Relaxed surfaces of HoPbPd2 (Fm-3m)

Miller indices refer to the conventional cell with roughly a = 6.8 Å. A slab's termination, or an adsorbate's site, needn't be the most stable one. Unless it was free, the lattice is the bulk crystal's, which may come from another functional.

A (110) slab (6 Ho, 6 Pb and 12 Pd atoms), relaxed in r2SCAN:
24
Lattice="4.8128 0 0 0 6.8063 0 0 0 27.3719" pbc="T T F"
Pb 0 3.403 7.48
Ho 0 0 7.608
Pd 2.406 1.769 7.863
Pd 2.406 5.037 7.863
Pd 0 1.644 9.887
Pd 0 5.162 9.887
Pb 2.406 0 10.104
Ho 2.406 3.403 10.124
Ho 0 0 12.432
Pb 0 3.403 12.394
Pd 2.406 1.703 12.609
Pd 2.406 5.103 12.609
Pd 0 1.7 14.763
Pd 0 5.106 14.763
Ho 2.406 3.403 14.94
Pb 2.406 0 14.978
Ho 0 0 17.248
Pb 0 3.403 17.268
Pd 2.406 1.759 17.485
Pd 2.406 5.047 17.485
Pd 0 1.634 19.508
Pd 0 5.172 19.508
Ho 2.406 3.403 19.764
Pb 2.406 0 19.892

A (111) slab (8 Ho, 8 Pb and 16 Pd atoms), relaxed in r2SCAN:
32
Lattice="4.8128 0 0 0 8.3359 0 0 0 31.0584" pbc="T T F"
Pb 0 2.785 7.763
Pd 2.406 1.573 8.843
Pd 0 5.416 8.891
Ho 0 8.273 9.501
Ho 2.406 4.214 9.587
Pd 2.406 6.977 10.486
Pd 0 2.617 10.696
Pb 2.406 1.351 11.613
Pb 0 5.551 11.647
Pd 0 0.009 12.517
Pd 2.406 4.159 12.521
Ho 2.406 6.934 13.501
Ho 0 2.782 13.59
Pd 2.406 1.371 14.566
Pd 0 5.567 14.651
Pb 0 0 15.522
Pb 2.406 4.168 15.536
Pd 2.406 6.937 16.407
Pd 0 2.797 16.493
Ho 2.406 1.386 17.469
Ho 0 5.57 17.557
Pd 0 0.009 18.538
Pd 2.406 4.159 18.541
Pb 0 2.817 19.445
Pb 2.406 6.952 19.412
Pd 2.406 1.551 20.362
Pd 0 5.526 20.573
Ho 0 8.29 21.472
Ho 2.406 4.231 21.558
Pd 0 2.595 22.215
Pd 2.406 7.088 22.168
Pb 2.406 1.383 23.296

A (331) slab (14 Ho, 14 Pb and 28 Pd atoms), relaxed in r2SCAN with the first 22 atoms held:
56
Lattice="9.6255 0 0 2.4064 10.4892 0 0 0 26.2703" pbc="T T F"
Pd 2.406 9.385 11.183
Pd 7.219 9.385 11.183
Ho 4.813 7.729 11.574
Ho 9.626 7.729 11.574
Pd 2.406 6.073 11.964
Pd 7.219 6.073 11.964
Pb 4.813 4.416 12.354
Pb 9.626 4.416 12.354
Pd 2.406 2.76 12.745
Pd 7.219 2.76 12.745
Ho 4.813 1.104 13.135
Ho 9.626 1.104 13.135
Pd 4.813 9.937 13.525
Pd 9.626 9.937 13.525
Pb 2.406 8.281 13.916
Pb 7.219 8.281 13.916
Pd 4.813 6.625 14.306
Pd 9.626 6.625 14.306
Ho 2.406 4.969 14.697
Ho 7.219 4.969 14.697
Pd 4.813 3.312 15.087
Pd 9.626 3.312 15.087
Pb 4.805 3.196 7.706
Pd 2.536 1.565 8.352
Pd 7.083 1.584 8.36
Ho 9.61 0.025 8.519
Ho 7.226 10.447 8.493
Pd 9.641 8.805 9.03
Pd 4.788 8.871 9.044
Pb 2.437 7.155 9.123
Pb 7.177 7.165 9.116
Pd 4.797 5.467 9.636
Pd 9.622 5.678 9.753
Ho 2.357 3.899 9.928
Ho 7.254 3.914 9.933
Pd 9.61 2.214 10.276
Pd 4.817 2.226 10.492
Pb 7.235 0.542 10.865
Pb 2.386 0.56 10.874
Pb 2.426 1.648 15.396
Pb 7.203 1.667 15.405
Pd 2.402 10.472 15.778
Pd 7.235 10.484 15.994
Ho 4.862 8.798 16.342
Ho 9.591 8.783 16.337
Pd 7.223 7.019 16.517
Pd 2.422 7.23 16.634
Pb 4.783 5.542 17.147
Pd 2.431 3.826 17.226
Pd 7.203 3.892 17.24
Pb 9.668 5.532 17.154
Ho 4.828 2.183 17.751
Ho 9.619 2.251 17.777
Pd 2.277 0.644 17.918
Pd 7.355 0.625 17.911
Pb 2.414 9.502 18.564

A (211) slab (8 Ho, 8 Pb and 16 Pd atoms), relaxed in r2SCAN with the first 16 atoms held:
32
Lattice="4.8128 0 0 0 11.7888 0 0 0 25.0653" pbc="T T F"
Pd 0 0.982 10.449
Ho 0 3.93 10.449
Pd 0 6.877 10.449
Pb 0 9.824 10.449
Ho 2.406 0 11.838
Pd 2.406 2.947 11.838
Pb 2.406 5.894 11.838
Pd 2.406 8.842 11.838
Pb 0 1.965 13.227
Pd 0 4.912 13.227
Ho 0 7.859 13.227
Pd 0 10.806 13.227
Pd 2.406 0.982 14.617
Ho 2.406 3.93 14.617
Pd 2.406 6.877 14.617
Pb 2.406 9.824 14.617
Pb 0 5.938 7.623
Ho 0 11.767 7.813
Pd 0 3.06 7.943
Pd 0 8.819 7.895
Pb 2.406 1.988 8.903
Pd 2.406 4.94 8.951
Ho 2.406 7.851 8.972
Pd 2.406 10.821 8.951
Ho 0 0.008 16.094
Pd 0 2.919 16.114
Pd 0 8.827 16.115
Pb 0 5.871 16.162
Pd 2.406 4.799 17.122
Pd 2.406 10.829 17.171
Ho 2.406 7.881 17.253
Pb 2.406 1.921 17.442
